Relaxed structures from a DFT study of an O vacancy in amorphous In-Ga-Zn oxide (In:Ga:Zn = 1:1:2)

They can include metastable forms and reference structures, such as a clean host or a free molecule. Learned potentials proposed many of the starting structures, and made any amorphous part.

A periodic cell (Ga18In18O89Zn36, charge +2), relaxed in r2SCAN:
161
Lattice="12.6079 0 0 0 12.6079 0 0 0 12.6079" pbc="T T T"
O 9.871 0.088 0.082
Zn 7.864 3.583 0.141
O 1.688 6.212 0.069
O 10.95 9.581 0.231
O 5.124 9.828 0.173
O 11.605 6.826 0.268
O 8.151 9.24 0.321
Zn 5.377 11.976 0.316
O 1.528 10.033 0.435
In 9.741 7.782 0.618
Zn 11.724 0.49 0.757
O 2.525 3.236 0.813
O 7.324 11.908 0.803
O 7.703 5.489 0.932
In 2.575 1.069 0.991
Ga 6.183 6.477 0.999
Ga 12.489 9.872 1.242
Zn 3.01 6.781 1.297
Zn 3.443 10.177 1.269
Ga 8.57 0.551 1.39
Ga 10.75 3.828 1.4
O 12.527 4.456 1.41
Ga 0.302 6.278 1.402
Zn 6.729 9.97 1.474
O 4.586 1.472 1.633
O 8.204 2.311 1.598
O 4.592 5.768 1.703
O 11.307 2.106 1.795
In 4.564 3.623 1.764
O 12.096 11.527 1.911
O 6.238 7.868 2.224
O 3.309 8.431 2.357
O 12.507 8.535 2.497
O 4.673 11.219 2.549
O 9.557 7.86 2.637
In 1.038 3.207 2.653
O 9.889 4.674 2.734
O 1.425 1.161 2.756
Zn 8.02 4.993 2.797
O 1.568 6.334 2.786
O 9.554 12.582 2.936
Ga 4.882 0.372 3.128
O 6.183 3.882 3.232
Ga 4.722 7.675 3.327
Zn 7.301 2.293 3.373
Zn 1.597 8.279 3.422
O 7.349 10.234 3.358
O 3.002 3.645 3.471
Ga 11.19 11.58 3.474
O 6.622 0.547 3.649
In 7.772 8.246 3.737
Ga 10.974 8.333 3.71
In 10.553 1.888 3.767
O 12.113 3.439 4.144
Zn 8.077 11.901 4.081
Zn 2.59 5.402 4.169
Zn 10.937 5.077 4.254
O 7.495 6.179 4.29
Zn 5.587 10.618 4.275
O 3.629 0.7 4.423
O 10.896 10.04 4.413
O 11.76 0.346 4.539
Ga 1.718 0.391 4.457
O 8.808 2.646 4.504
O 11.67 6.835 4.495
O 4.292 6.341 4.641
O 5.335 8.752 4.689
O 1.355 11.319 4.876
In 5.878 4.916 5.046
Zn 3.48 2.505 5.051
O 1.857 8.234 5.317
O 9.139 8.243 5.322
O 1.446 4.997 5.788
O 9.01 11.816 5.808
O 1.62 1.842 5.859
In 0.476 6.842 6
O 5.97 11.486 5.981
In 0.021 3.227 6.121
O 10.187 4.809 6.076
In 8.789 6.361 6.051
Zn 1.799 10.032 6.098
Zn 9.68 9.964 6.069
O 4.525 3.7 6.19
Zn 10.837 12.583 6.234
In 4.392 8.027 6.392
O 10.818 1.933 6.51
In 8.816 3.09 6.511
O 7.237 4.885 6.695
Zn 7.462 12.547 6.799
Zn 3.126 4.927 6.942
O 3.657 10.041 6.916
O 7.257 1.806 7.102
Ga 4.593 11.75 7.103
O 4.048 0.914 7.286
O 6.273 7.876 7.435
Zn 5.469 2.35 7.472
O 3.147 6.803 7.538
O 11.812 7.007 7.596
O 11.112 11.328 7.71
In 2.237 1.653 7.963
Zn 7.212 9.413 8.047
O 9.221 9.465 7.953
O 12.201 3.761 8.075
Zn 10.627 5.106 8.137
O 1.209 9.698 8.08
O 9.02 6.507 8.181
O 2.51 3.755 8.364
O 7.549 11.356 8.423
O 9.38 3.424 8.538
In 6.937 6.106 8.451
In 10.978 1.922 8.617
Zn 10.251 7.963 8.579
O 0.41 0.936 8.727
Zn 0.484 8.014 8.692
Ga 9.445 11.245 8.788
In 0.225 11.444 8.874
In 3.153 9.927 9.014
O 4.646 11.414 8.957
Zn 0.9 4.627 9.164
O 9.65 0.424 9.263
O 5.131 5.711 9.346
O 5.669 2.812 9.416
Zn 7.716 3.132 9.46
In 3.257 6.535 9.667
Zn 3.834 3.311 9.811
O 1.157 6.483 9.753
Zn 6.377 11.479 9.923
O 11.627 8.411 9.977
O 2.761 1.681 10.129
O 11.032 5.316 10.146
O 2.168 11.453 10.073
O 6.511 9.413 10.173
O 7.444 5.022 10.299
Zn 3.776 0.056 10.408
O 3.691 8.466 10.355
O 9.457 10.438 10.558
Zn 0.797 1.669 10.704
O 11.325 2.063 10.734
Zn 9.173 5.561 10.929
Zn 8.141 8.86 10.95
O 12.354 11.157 10.89
O 3.494 4.827 11.035
Zn 12.128 6.766 11.018
Ga 11.145 9.818 11.035
O 5.606 0.151 11.144
Zn 9.509 1.092 11.062
O 0.705 3.779 11.054
Ga 5.647 5.118 11.058
O 7.998 2.288 11.226
Ga 11.41 3.828 11.161
O 9.297 7.412 11.225
Zn 6.06 1.995 11.26
Ga 5.255 8.688 11.349
Ga 1.473 11.435 11.818
O 5.655 6.908 11.88
Ga 2.042 4.478 12.14
O 5.727 3.708 12.344
O 0.849 0.58 12.366
O 10.022 4.136 12.354
Zn 9.014 10.937 12.549
O 3.292 12.01 12.582

A periodic cell (Ga18In18O89Zn36, charge +2), relaxed in HSE06:
161
Lattice="12.6079 0 0 0 12.6079 0 0 0 12.6079" pbc="T T T"
O 9.839 0.108 0.115
Zn 7.797 3.535 0.146
O 1.677 6.126 0.08
O 3.289 11.927 0.128
Zn 5.347 11.916 0.126
O 10.944 9.601 0.189
O 5.139 9.817 0.186
O 11.597 6.823 0.277
O 8.161 9.283 0.304
O 1.508 9.988 0.427
In 9.756 7.838 0.605
O 7.266 11.933 0.732
Zn 11.711 0.437 0.759
O 2.497 3.157 0.813
O 7.641 5.445 0.902
Ga 6.137 6.449 0.993
In 2.59 1.003 1.076
Ga 12.469 9.862 1.202
Zn 2.975 6.761 1.305
Zn 3.462 10.195 1.32
Ga 8.494 0.539 1.427
Ga 10.706 3.706 1.425
O 12.492 4.362 1.427
Ga 0.271 6.158 1.361
Zn 6.752 9.996 1.458
O 4.593 1.478 1.612
O 8.305 2.332 1.597
O 4.55 5.72 1.662
In 4.537 3.599 1.762
O 11.392 2.036 1.877
O 12.096 11.496 1.929
O 6.206 7.821 2.223
O 3.295 8.419 2.379
O 12.42 8.574 2.487
O 9.481 7.877 2.609
In 0.995 3.095 2.66
O 9.878 4.669 2.689
O 4.56 11.23 2.709
Zn 8.036 5.058 2.75
O 1.496 6.352 2.761
O 1.53 1.061 2.924
O 9.555 12.542 2.928
Ga 4.994 0.388 3.084
O 6.144 3.849 3.253
Ga 4.71 7.677 3.344
Zn 1.526 8.267 3.332
O 7.315 10.225 3.34
O 6.772 0.556 3.421
Zn 7.386 2.359 3.375
O 2.929 3.691 3.423
Ga 11.11 11.513 3.442
Ga 10.919 8.31 3.664
In 10.638 1.774 3.848
In 7.709 8.239 3.75
Zn 2.529 5.433 4.142
Zn 8.074 11.868 4.079
O 12.103 3.392 4.16
Zn 10.882 5.004 4.234
O 7.507 6.155 4.28
Zn 5.545 10.565 4.297
O 3.871 0.941 4.424
O 10.855 9.994 4.416
O 8.905 2.596 4.507
O 11.535 6.799 4.469
O 11.779 0.164 4.594
O 4.261 6.348 4.622
Ga 2.044 0.55 4.669
O 5.464 8.667 4.704
Zn 3.574 2.72 5.025
In 5.901 4.95 5.026
O 1.512 8.409 5.218
O 9.046 8.226 5.337
O 1.662 2.039 5.845
O 1.387 5.096 5.773
O 8.949 11.78 5.82
In 0.341 6.891 5.941
O 5.736 11.636 5.878
O 2.335 11.821 5.931
In 12.595 3.313 6.136
O 10.192 4.779 6.083
In 8.802 6.34 6.056
Zn 9.628 9.929 6.059
O 4.554 3.853 6.214
Zn 1.902 9.959 6.194
Zn 10.784 12.538 6.265
O 10.849 1.902 6.508
In 8.824 3.046 6.504
In 4.591 7.947 6.466
O 7.275 4.866 6.677
Zn 7.302 12.497 6.749
Ga 4.186 11.903 6.791
Zn 3.078 5.001 6.925
O 3.751 9.778 6.946
O 7.237 1.788 7
O 4.01 1.121 7.295
O 6.432 7.778 7.445
Zn 5.495 2.393 7.458
O 3.208 6.833 7.542
O 11.835 7.042 7.614
O 11.131 11.358 7.772
In 2.187 1.763 7.937
O 9.268 9.459 7.964
O 12.189 3.756 8.095
Zn 7.284 9.352 8.076
O 1.235 9.725 8.135
Zn 10.579 5.056 8.187
O 9.056 6.468 8.18
O 7.549 11.316 8.35
O 2.484 3.842 8.36
O 9.375 3.371 8.526
In 6.995 6.008 8.472
In 10.99 1.885 8.616
Zn 10.275 7.942 8.579
O 0.427 0.946 8.725
Zn 0.501 8.036 8.716
O 4.512 11.536 8.696
Ga 9.44 11.262 8.776
In 0.28 11.468 8.883
In 3.215 9.928 8.984
Zn 0.874 4.663 9.186
O 9.615 0.439 9.263
O 5.686 2.857 9.405
O 5.167 5.73 9.363
Zn 7.744 3.117 9.503
In 3.281 6.541 9.659
Zn 6.236 11.482 9.701
Zn 3.84 3.359 9.754
O 1.186 6.509 9.766
O 11.627 8.408 9.998
Zn 3.747 0.138 10.119
O 2.735 1.752 10.098
O 2.227 11.434 10.118
O 11.034 5.301 10.184
O 6.478 9.431 10.155
O 7.471 4.999 10.335
O 3.707 8.473 10.345
O 9.46 10.454 10.54
Zn 0.809 1.654 10.738
O 11.333 2.045 10.727
O 12.39 11.165 10.882
O 5.51 0.131 10.991
O 3.502 4.832 11.029
Zn 9.186 5.55 11.039
Zn 12.138 6.772 11.025
Zn 8.128 8.895 10.951
Ga 11.158 9.85 11
Zn 9.509 1.092 11.074
O 0.706 3.764 11.058
Ga 5.654 5.105 11.063
Zn 6.019 1.966 11.21
O 7.958 2.236 11.241
Ga 11.424 3.804 11.175
O 9.249 7.412 11.254
Ga 5.255 8.68 11.352
Ga 1.529 11.412 11.842
O 5.648 6.905 11.878
Ga 2.072 4.412 12.132
O 5.699 3.678 12.325
O 0.884 0.552 12.409
O 10.038 4.067 12.366
Zn 8.991 10.981 12.498

A periodic cell (Ga18In18O89Zn36), relaxed in r2SCAN:
161
Lattice="12.6079 0 0 0 12.6079 0 0 0 12.6079" pbc="T T T"
O 1.63 6.252 0.049
Zn 9.12 10.96 0.002
O 9.876 0.112 0.116
Zn 7.799 3.617 0.122
O 10.995 9.618 0.136
O 5.124 9.831 0.149
O 3.283 11.976 0.135
O 11.549 6.799 0.203
Zn 5.338 11.969 0.226
O 8.188 9.3 0.366
O 1.496 9.985 0.398
In 9.774 7.849 0.583
O 2.502 3.268 0.827
O 7.268 11.947 0.75
Zn 11.706 0.4 0.947
O 7.727 5.551 0.875
In 2.539 1.086 1.014
Ga 6.178 6.502 0.96
Ga 12.486 9.795 1.232
Zn 3.005 6.757 1.28
Zn 3.444 10.205 1.29
Ga 8.482 0.623 1.355
Ga 10.761 3.862 1.44
Ga 0.253 6.379 1.443
O 12.517 4.532 1.471
Zn 6.701 10.048 1.489
O 8.088 2.382 1.56
O 4.552 1.491 1.684
O 4.604 5.76 1.657
O 11.32 2.133 1.778
In 4.558 3.627 1.816
O 12.117 11.385 2.067
O 6.261 7.887 2.182
O 3.319 8.437 2.32
O 12.518 8.346 2.39
O 9.592 7.999 2.615
O 4.708 11.176 2.61
In 1.064 3.282 2.7
O 9.91 4.839 2.689
O 1.38 1.204 2.772
Zn 8.025 4.985 2.764
O 1.642 6.279 2.751
O 9.42 0.165 2.874
Ga 4.897 0.345 3.139
O 6.242 3.922 3.224
Ga 4.745 7.732 3.293
Zn 7.346 2.286 3.41
Zn 1.6 8.196 3.426
O 7.363 10.265 3.357
O 3.049 3.635 3.521
O 6.614 0.568 3.705
In 10.588 1.726 3.731
In 7.78 8.284 3.734
Ga 10.948 8.238 3.841
Ga 12.197 11.263 3.899
Zn 8.177 11.897 4.022
O 12.075 3.378 4.149
Zn 2.598 5.41 4.217
Zn 10.934 5.021 4.281
O 7.547 6.22 4.281
O 3.623 0.67 4.441
O 8.91 2.752 4.426
Zn 5.614 10.625 4.356
Ga 1.747 0.466 4.483
O 11.757 6.75 4.516
O 1.363 11.256 4.521
O 11.817 0.281 4.645
O 4.314 6.383 4.582
O 5.501 8.709 4.664
O 11.284 9.866 4.662
In 5.908 4.98 5.018
Zn 3.568 2.465 5.173
O 1.863 8.297 5.268
O 9.28 8.252 5.266
O 1.604 1.895 5.791
O 1.417 5.016 5.768
O 8.954 11.705 5.814
O 5.709 11.591 5.999
In 0.02 3.279 6.132
O 10.19 4.837 6.125
In 8.803 6.401 6.061
Zn 1.88 10.106 6.102
O 4.588 3.802 6.162
In 0.471 6.935 6.17
Zn 9.884 9.923 6.194
Zn 10.687 12.593 6.23
In 4.468 7.961 6.356
O 10.785 1.927 6.514
In 8.833 3.071 6.458
O 7.272 4.894 6.683
Zn 7.304 12.488 6.707
Zn 3.083 4.865 6.921
O 3.736 9.83 6.883
O 7.288 1.78 6.996
Ga 4.211 11.93 7.014
O 4.153 1.228 7.2
O 2.219 11.974 7.25
O 6.407 7.814 7.362
Zn 5.582 2.477 7.476
O 3.241 6.712 7.485
O 11.095 11.316 7.679
In 2.201 1.465 7.894
Zn 7.206 9.409 8.024
O 9.229 9.395 8.033
O 12.119 3.792 8.082
O 1.181 9.587 8.116
Zn 10.471 4.975 8.236
O 9.066 6.471 8.188
O 2.446 3.66 8.304
O 7.554 11.336 8.363
O 9.322 3.359 8.534
In 6.949 6.066 8.459
Zn 0.278 7.91 8.469
In 10.957 1.876 8.624
In 0.408 11.48 8.665
O 0.327 0.995 8.802
Ga 9.443 11.24 8.781
O 4.586 11.514 8.839
In 3.136 9.948 8.913
Zn 0.907 4.553 9.146
Zn 9.864 7.926 9.155
O 9.606 0.411 9.283
O 5.669 2.913 9.448
O 5.134 5.763 9.351
Zn 7.713 3.161 9.522
In 3.215 6.55 9.594
Zn 3.758 3.265 9.749
O 1.107 6.44 9.674
Zn 6.297 11.535 9.775
O 11.622 8.341 9.942
O 2.706 1.663 10.148
O 6.437 9.453 10.134
O 10.957 5.352 10.179
O 2.257 11.395 10.169
Zn 3.748 0.061 10.303
O 7.446 5.047 10.344
O 3.658 8.471 10.293
O 9.484 10.441 10.562
Zn 0.733 1.62 10.731
O 11.262 2.096 10.746
O 12.404 11.187 10.724
Ga 11.227 9.859 10.925
O 3.443 4.824 10.982
Ga 5.586 5.113 11.038
Zn 12.258 6.733 11.015
Zn 8.032 9.035 11.034
O 5.555 0.173 11.074
Zn 9.509 1.091 11.084
O 0.666 3.785 11.075
Zn 9.132 5.585 11.131
O 9.189 7.503 11.115
O 7.969 2.269 11.248
Ga 11.378 3.851 11.17
Zn 6.016 2.009 11.26
Ga 5.183 8.698 11.31
Ga 1.448 11.407 11.811
O 5.62 6.926 11.855
Ga 2.014 4.504 12.14
O 5.692 3.723 12.339
O 0.803 0.527 12.417
O 10.006 4.154 12.387

A periodic cell (Ga18In18O89Zn36), relaxed in HSE06:
161
Lattice="12.6079 0 0 0 12.6079 0 0 0 12.6079" pbc="T T T"
O 1.666 6.203 0.045
O 9.869 0.133 0.114
Zn 7.749 3.6 0.133
O 11.023 9.642 0.131
O 3.29 11.985 0.149
O 11.6 6.834 0.217
O 5.135 9.829 0.154
Zn 5.341 11.961 0.199
O 8.225 9.313 0.386
O 1.501 10.009 0.413
In 9.828 7.888 0.591
O 7.264 11.948 0.748
O 2.508 3.242 0.809
Zn 11.707 0.408 0.945
O 7.689 5.51 0.89
In 2.544 1.082 1.017
Ga 6.16 6.478 0.979
Ga 12.495 9.836 1.246
Zn 3.012 6.757 1.291
Zn 3.459 10.212 1.305
Ga 8.474 0.622 1.353
Ga 10.749 3.845 1.438
Ga 0.288 6.304 1.399
O 12.518 4.487 1.463
Zn 6.722 10.057 1.487
O 8.079 2.373 1.565
O 4.586 5.717 1.631
O 4.538 1.497 1.709
O 11.314 2.127 1.797
In 4.541 3.614 1.821
O 12.111 11.415 2.08
O 6.248 7.853 2.206
O 3.326 8.429 2.33
O 12.496 8.441 2.442
O 9.61 7.987 2.613
O 4.689 11.178 2.642
In 1.034 3.242 2.7
O 9.909 4.818 2.688
O 1.606 6.312 2.737
O 1.393 1.191 2.773
Zn 8.024 4.971 2.77
O 9.406 0.161 2.867
Ga 4.894 0.342 3.15
O 6.214 3.897 3.241
Ga 4.742 7.744 3.323
Zn 7.338 2.27 3.421
Zn 1.592 8.222 3.417
O 7.353 10.234 3.362
O 2.997 3.649 3.494
O 6.609 0.549 3.706
In 10.57 1.715 3.729
In 7.8 8.26 3.71
Ga 10.994 8.261 3.802
Ga 12.174 11.272 3.911
Zn 8.176 11.874 4.011
O 12.071 3.373 4.157
Zn 2.574 5.428 4.196
Zn 10.927 5.021 4.28
O 7.537 6.207 4.274
O 3.623 0.691 4.445
O 8.911 2.735 4.429
Zn 5.611 10.613 4.371
Ga 1.761 0.457 4.486
O 11.726 6.76 4.526
O 1.335 11.268 4.542
O 11.777 0.283 4.648
O 4.307 6.374 4.57
O 5.477 8.705 4.696
O 11.243 9.882 4.661
In 5.896 4.982 5.01
Zn 3.533 2.499 5.132
O 9.22 8.245 5.278
O 1.815 8.296 5.264
O 1.596 1.889 5.789
O 1.408 5.022 5.756
O 8.941 11.7 5.813
O 5.689 11.589 6.011
In 0.023 3.27 6.127
O 4.573 3.799 6.132
O 10.151 4.839 6.112
In 8.78 6.4 6.061
Zn 1.872 10.088 6.115
In 0.444 6.931 6.159
Zn 9.837 9.909 6.176
Zn 10.672 12.587 6.24
In 4.492 7.969 6.395
O 10.785 1.926 6.529
In 8.844 3.06 6.453
O 7.241 4.924 6.681
Zn 7.295 12.485 6.707
Zn 3.074 4.87 6.908
O 3.719 9.81 6.906
O 7.289 1.787 6.954
Ga 4.205 11.926 7.036
O 4.155 1.212 7.247
O 2.223 11.976 7.263
Zn 5.583 2.472 7.445
O 6.403 7.828 7.399
O 3.281 6.703 7.491
O 11.103 11.34 7.704
In 2.203 1.466 7.885
Zn 7.229 9.414 8.042
O 9.242 9.406 8.044
O 12.121 3.799 8.059
O 1.178 9.603 8.135
Zn 10.465 4.973 8.222
O 9.058 6.477 8.185
O 2.441 3.657 8.283
O 7.567 11.344 8.373
O 9.324 3.356 8.518
In 6.947 6.073 8.458
Zn 0.297 7.911 8.47
In 10.963 1.877 8.621
In 0.412 11.492 8.667
O 0.335 1.001 8.793
Ga 9.455 11.251 8.787
O 4.587 11.481 8.846
In 3.124 9.944 8.926
Zn 0.909 4.559 9.129
Zn 9.876 7.926 9.146
O 9.615 0.422 9.285
O 5.683 2.927 9.416
O 5.152 5.787 9.369
Zn 7.723 3.188 9.525
In 3.232 6.552 9.592
Zn 3.768 3.267 9.713
O 1.134 6.443 9.674
Zn 6.296 11.512 9.776
O 11.627 8.345 9.941
O 2.717 1.667 10.126
O 10.972 5.354 10.172
O 6.463 9.443 10.165
O 2.271 11.393 10.179
Zn 3.755 0.065 10.275
O 7.456 5.067 10.342
O 3.676 8.469 10.286
O 9.505 10.444 10.564
Zn 0.748 1.622 10.721
O 11.27 2.11 10.728
O 12.427 11.182 10.716
Ga 11.246 9.865 10.917
O 3.453 4.816 10.951
Ga 5.598 5.122 11.041
Zn 12.261 6.739 10.999
O 5.557 0.175 11.059
Zn 9.515 1.115 11.079
O 0.676 3.785 11.061
Zn 9.144 5.588 11.141
Zn 8.061 9.032 11.061
Zn 6.021 2.012 11.211
O 7.97 2.284 11.243
Ga 11.395 3.857 11.159
O 9.223 7.504 11.153
Ga 5.193 8.692 11.317
Ga 1.462 11.414 11.814
O 5.621 6.927 11.876
Ga 2.048 4.47 12.113
O 5.677 3.714 12.311
O 0.815 0.53 12.414
O 10.038 4.162 12.382
Zn 9.143 10.973 12.603

A periodic cell (Ga18In18O89Zn36), relaxed in r2SCAN:
161
Lattice="12.6079 0 0 0 12.6079 0 0 0 12.6079" pbc="T T T"
Zn 9.044 10.945 0
O 3.302 11.969 0.004
O 9.844 0.099 0.097
Zn 7.804 3.643 0.121
O 1.707 6.178 0.085
O 10.951 9.622 0.189
O 5.125 9.826 0.187
Zn 5.363 11.945 0.19
O 11.631 6.851 0.289
O 8.146 9.278 0.381
O 1.503 10.006 0.429
In 9.766 7.814 0.631
O 2.524 3.204 0.799
O 7.251 11.94 0.79
Zn 11.692 0.406 0.871
In 2.557 1.044 0.957
O 7.678 5.525 0.963
Ga 6.139 6.485 1.044
Ga 12.465 9.849 1.234
Ga 8.474 0.633 1.341
Zn 3.026 6.769 1.334
Zn 3.434 10.189 1.279
Ga 10.752 3.829 1.421
O 12.538 4.442 1.425
Ga 0.318 6.256 1.416
Zn 6.683 10.011 1.509
O 8.077 2.388 1.571
O 4.56 5.671 1.596
O 4.557 1.444 1.664
O 11.315 2.102 1.776
In 4.573 3.579 1.791
O 12.075 11.455 2.028
O 6.17 7.853 2.316
O 3.293 8.444 2.362
O 12.499 8.544 2.518
O 9.616 8 2.641
O 4.638 11.175 2.621
O 1.425 1.128 2.741
In 1.033 3.175 2.667
O 9.92 4.826 2.663
Zn 8.023 4.896 2.802
O 1.578 6.34 2.8
O 9.377 0.151 2.874
Ga 4.879 0.334 3.133
O 6.206 3.876 3.258
Zn 7.315 2.248 3.431
Zn 1.594 8.286 3.431
O 7.282 10.204 3.413
O 3.002 3.562 3.494
Ga 4.659 7.774 3.459
O 6.58 0.533 3.748
In 10.534 1.723 3.721
In 7.819 8.23 3.705
Ga 11.006 8.297 3.815
Ga 12.127 11.311 3.848
Zn 8.134 11.862 4.002
O 12.067 3.364 4.121
Zn 2.604 5.342 4.15
Zn 10.926 5.024 4.255
O 7.56 6.191 4.291
O 8.878 2.765 4.427
Zn 5.538 10.617 4.356
Ga 1.784 0.441 4.465
O 3.654 0.662 4.488
O 4.269 6.298 4.522
O 11.728 6.766 4.499
O 1.302 11.264 4.451
O 11.773 0.306 4.639
O 11.228 9.931 4.674
O 5.169 8.8 4.867
In 5.89 5.018 5.019
Zn 3.558 2.488 5.17
O 9.239 8.247 5.278
O 1.746 8.417 5.324
O 1.412 4.978 5.747
O 1.591 1.846 5.795
O 8.934 11.74 5.795
In 0.541 6.872 6.019
In 12.599 3.231 6.102
O 10.193 4.813 6.08
In 8.806 6.385 6.073
Zn 9.797 9.955 6.111
Zn 1.679 10.209 6.081
O 5.686 11.509 6.058
O 4.574 3.831 6.154
Zn 10.69 12.591 6.242
O 10.775 1.927 6.514
In 8.832 3.089 6.475
O 7.257 4.871 6.696
Zn 7.315 12.479 6.728
In 4.413 8.255 6.764
Zn 3.094 4.88 6.932
O 7.276 1.775 6.977
Ga 4.285 12.163 6.99
O 2.43 11.806 7.061
O 4.135 1.375 7.219
O 6.469 7.809 7.371
Zn 5.626 2.601 7.466
O 3.068 6.706 7.517
O 11.837 6.955 7.603
O 11.126 11.362 7.711
In 2.179 1.499 7.902
O 9.295 9.443 7.971
O 1.176 9.598 8.025
O 12.187 3.739 8.07
Zn 10.658 5.102 8.141
Zn 7.291 9.374 8.051
O 9.069 6.485 8.195
O 2.458 3.655 8.312
O 7.58 11.313 8.361
O 9.377 3.423 8.527
In 6.993 6.07 8.478
In 10.966 1.903 8.62
Zn 10.302 7.933 8.595
Zn 0.509 7.96 8.72
O 0.359 0.93 8.773
In 3.262 9.899 8.768
Ga 9.467 11.252 8.79
In 0.37 11.419 8.762
O 4.612 11.566 8.775
Zn 0.929 4.57 9.155
O 9.601 0.436 9.262
O 5.706 2.955 9.434
O 5.168 5.842 9.374
Zn 7.779 3.186 9.53
In 3.245 6.584 9.646
Zn 3.788 3.24 9.734
O 1.145 6.424 9.787
Zn 6.311 11.492 9.767
O 11.638 8.37 10.008
O 2.729 1.623 10.118
O 2.245 11.299 10.074
O 11.027 5.317 10.173
O 6.471 9.435 10.173
Zn 3.741 12.605 10.321
O 7.461 5.044 10.358
O 3.626 8.503 10.396
O 9.45 10.448 10.564
Zn 0.763 1.616 10.719
O 11.3 2.064 10.74
O 12.382 11.144 10.785
O 5.58 0.16 11.044
O 3.492 4.796 10.961
Zn 9.195 5.592 10.989
Zn 12.175 6.738 11.047
Zn 8.095 8.914 11.003
Ga 11.157 9.835 10.982
Zn 9.511 1.084 11.069
O 0.708 3.747 11.065
Ga 5.603 5.126 11.057
Zn 6.043 2.001 11.221
O 7.991 2.276 11.249
Ga 11.415 3.821 11.174
O 9.254 7.45 11.264
Ga 5.198 8.686 11.342
Ga 1.474 11.362 11.766
O 5.647 6.925 11.912
Ga 2.075 4.458 12.12
O 5.709 3.691 12.321
O 0.82 0.497 12.377
O 10.028 4.14 12.368

A periodic cell (Ga18In18O89Zn36), relaxed in HSE06:
161
Lattice="12.6079 0 0 0 12.6079 0 0 0 12.6079" pbc="T T T"
O 3.308 11.982 0.022
O 9.84 0.122 0.096
Zn 7.75 3.617 0.134
O 1.734 6.137 0.083
O 10.991 9.64 0.178
O 5.139 9.827 0.197
Zn 5.362 11.942 0.169
O 11.674 6.873 0.295
O 8.189 9.302 0.406
O 1.517 10.03 0.44
In 9.826 7.858 0.639
O 2.532 3.183 0.78
O 7.247 11.945 0.787
Zn 11.696 0.414 0.872
In 2.56 1.044 0.967
O 7.639 5.478 0.975
Ga 6.123 6.459 1.062
Ga 12.486 9.884 1.24
Ga 8.468 0.629 1.342
Zn 3.026 6.761 1.345
Zn 3.451 10.19 1.298
Ga 10.743 3.815 1.418
O 12.537 4.405 1.425
Ga 0.343 6.197 1.38
Zn 6.709 10.03 1.509
O 8.07 2.377 1.58
O 4.543 5.637 1.575
O 4.543 1.449 1.691
O 11.304 2.097 1.794
In 4.551 3.566 1.803
O 12.07 11.475 2.036
O 6.162 7.817 2.339
O 3.298 8.43 2.372
O 9.629 7.995 2.637
O 12.498 8.627 2.556
O 1.43 1.119 2.744
In 1.005 3.144 2.673
O 9.913 4.804 2.658
O 4.623 11.172 2.652
Zn 8.016 4.874 2.805
O 1.548 6.355 2.788
O 9.361 0.143 2.87
Ga 4.874 0.327 3.144
O 6.18 3.847 3.272
Zn 7.309 2.232 3.443
Zn 1.594 8.295 3.428
O 7.27 10.17 3.424
O 2.955 3.565 3.475
Ga 4.654 7.766 3.48
O 6.573 0.515 3.748
In 10.518 1.708 3.717
In 7.83 8.201 3.675
Ga 11.021 8.318 3.797
Ga 12.107 11.311 3.854
Zn 8.123 11.844 3.994
O 12.062 3.357 4.133
Zn 2.58 5.346 4.132
Zn 10.909 5.012 4.252
O 7.55 6.173 4.284
O 8.881 2.746 4.431
Zn 5.529 10.591 4.374
Ga 1.788 0.432 4.47
O 3.646 0.672 4.488
O 4.269 6.261 4.481
O 11.686 6.771 4.487
O 1.273 11.272 4.471
O 11.739 0.302 4.638
O 11.185 9.941 4.671
O 5.1 8.791 4.901
In 5.879 5.007 5.011
Zn 3.532 2.501 5.142
O 9.175 8.236 5.284
O 1.689 8.411 5.327
O 1.401 4.997 5.742
O 1.581 1.843 5.794
O 8.922 11.74 5.792
In 0.495 6.865 5.984
In 12.598 3.219 6.101
O 4.561 3.822 6.13
O 10.16 4.817 6.071
In 8.778 6.375 6.067
Zn 9.742 9.944 6.087
Zn 1.672 10.199 6.096
O 5.675 11.514 6.062
Zn 10.682 12.582 6.25
O 10.779 1.923 6.528
In 8.842 3.076 6.471
O 7.23 4.892 6.696
Zn 7.31 12.477 6.731
In 4.434 8.283 6.823
O 7.28 1.781 6.948
Zn 3.093 4.892 6.919
Ga 4.277 12.154 7.002
O 2.428 11.809 7.057
O 4.132 1.361 7.24
Zn 5.626 2.591 7.438
O 6.468 7.828 7.405
O 3.141 6.703 7.529
O 11.853 6.972 7.591
O 11.14 11.392 7.741
In 2.185 1.513 7.893
O 9.314 9.461 7.968
O 12.185 3.748 8.052
Zn 10.633 5.09 8.139
Zn 7.32 9.38 8.068
O 1.18 9.62 8.05
O 9.062 6.494 8.178
O 2.453 3.661 8.291
O 7.596 11.321 8.373
O 9.379 3.416 8.512
In 6.993 6.079 8.476
In 10.974 1.902 8.617
Zn 10.317 7.936 8.554
Zn 0.512 7.97 8.718
O 0.377 0.94 8.765
In 3.259 9.9 8.792
Ga 9.482 11.266 8.795
In 0.386 11.439 8.767
O 4.614 11.553 8.778
Zn 0.93 4.582 9.139
O 9.611 0.448 9.267
O 5.716 2.963 9.403
O 5.191 5.868 9.397
Zn 7.786 3.21 9.532
In 3.265 6.591 9.645
Zn 3.798 3.256 9.702
O 1.169 6.436 9.773
Zn 6.308 11.471 9.767
O 11.631 8.371 10.001
O 2.742 1.637 10.097
O 2.263 11.308 10.083
O 11.034 5.32 10.17
O 6.495 9.427 10.206
Zn 3.751 0.015 10.294
O 7.474 5.061 10.352
O 3.643 8.5 10.409
O 9.474 10.451 10.565
Zn 0.781 1.622 10.712
O 11.311 2.078 10.721
O 12.412 11.138 10.778
O 3.5 4.799 10.934
O 5.583 0.16 11.033
Zn 9.203 5.587 11.031
Zn 12.174 6.746 11.031
Zn 8.122 8.917 11.038
Ga 11.181 9.842 10.969
Zn 9.52 1.112 11.067
O 0.719 3.752 11.053
Ga 5.621 5.137 11.062
Zn 6.046 2.005 11.175
O 7.99 2.289 11.244
Ga 11.434 3.828 11.161
O 9.26 7.44 11.319
Ga 5.211 8.68 11.357
Ga 1.497 11.374 11.771
O 5.654 6.925 11.935
Ga 2.107 4.432 12.098
O 5.692 3.684 12.293
O 0.833 0.503 12.374
O 10.06 4.139 12.361
Zn 9.068 10.964 12.598
